Relaxed structures: SrY2F8

In SrY2F8, a fraction x of the Y atoms was replaced by Lu. Every composition used one cell of 11 atoms with 2 of these sites, and the atoms and the lattice relaxed.

SrY2F8 (C2/m), relaxed in HSE06 (VASP):
{"group": "C2/m", "cell": {"a": 6.911, "b": 10.267, "c": 4.221, "beta": 101.41}, "sites": [["F", "4g", 0, 0.2484, 0], ["F", "4i", 0.1198, 0.5, 0.7883], ["F", "8j", 0.1887, 0.1368, 0.5713], ["Sr", "2a", 0, 0, 0], ["Y", "4h", 0, 0.3219, 0.5]]}

SrY2F8 (C2/m), relaxed in PBEsol (VASP):
{"group": "C2/m", "cell": {"a": 6.86, "b": 10.185, "c": 4.189, "beta": 101.73}, "sites": [["F", "4g", 0, 0.2474, 0], ["F", "4i", 0.1206, 0.5, 0.7928], ["F", "8j", 0.1886, 0.1355, 0.5722], ["Sr", "2a", 0, 0, 0], ["Y", "4h", 0, 0.3219, 0.5]]}

SrYLuF8 (C2), relaxed in PBEsol (VASP):
{"group": "C2", "cell": {"a": 6.825, "b": 10.132, "c": 4.17, "beta": 101.52}, "sites": [["F", "2a", 0, 0.2499, 0], ["F", "2a", 0, 0.7524, 0], ["F", "4c", 0.1191, 0.498, 0.7917], ["F", "4c", 0.1869, 0.1363, 0.5723], ["F", "4c", 0.1903, 0.8647, 0.5712], ["Lu", "2b", 0, 0.3217, 0.5], ["Sr", "2a", 0, 0.0005, 0], ["Y", "2b", 0, 0.6776, 0.5]]}

SrYLuF8 (C2), relaxed in r2SCAN (VASP):
{"group": "C2", "cell": {"a": 6.849, "b": 10.182, "c": 4.178, "beta": 101.55}, "sites": [["F", "2a", 0, 0.2502, 0], ["F", "2a", 0, 0.7523, 0], ["F", "4c", 0.1189, 0.4977, 0.7925], ["F", "4c", 0.1868, 0.1364, 0.5723], ["F", "4c", 0.1908, 0.8648, 0.5714], ["Lu", "2b", 0, 0.322, 0.5], ["Sr", "2a", 0, 0.0005, 0], ["Y", "2b", 0, 0.6773, 0.5]]}

SrLu2F8 (C2/m), relaxed in PBEsol (VASP):
{"group": "C2/m", "cell": {"a": 6.789, "b": 10.081, "c": 4.151, "beta": 101.3}, "sites": [["F", "4g", 0, 0.2502, 0], ["F", "4i", 0.1177, 0.5, 0.7905], ["F", "8j", 0.1886, 0.136, 0.5711], ["Lu", "4h", 0, 0.3223, 0.5], ["Sr", "2a", 0, 0, 0]]}

SrLu2F8 (C2/m), relaxed in r2SCAN (VASP):
{"group": "C2/m", "cell": {"a": 6.807, "b": 10.122, "c": 4.158, "beta": 101.24}, "sites": [["F", "4g", 0, 0.2507, 0], ["F", "4i", 0.1172, 0.5, 0.7907], ["F", "8j", 0.1887, 0.1362, 0.5712], ["Lu", "4h", 0, 0.3225, 0.5], ["Sr", "2a", 0, 0, 0]]}
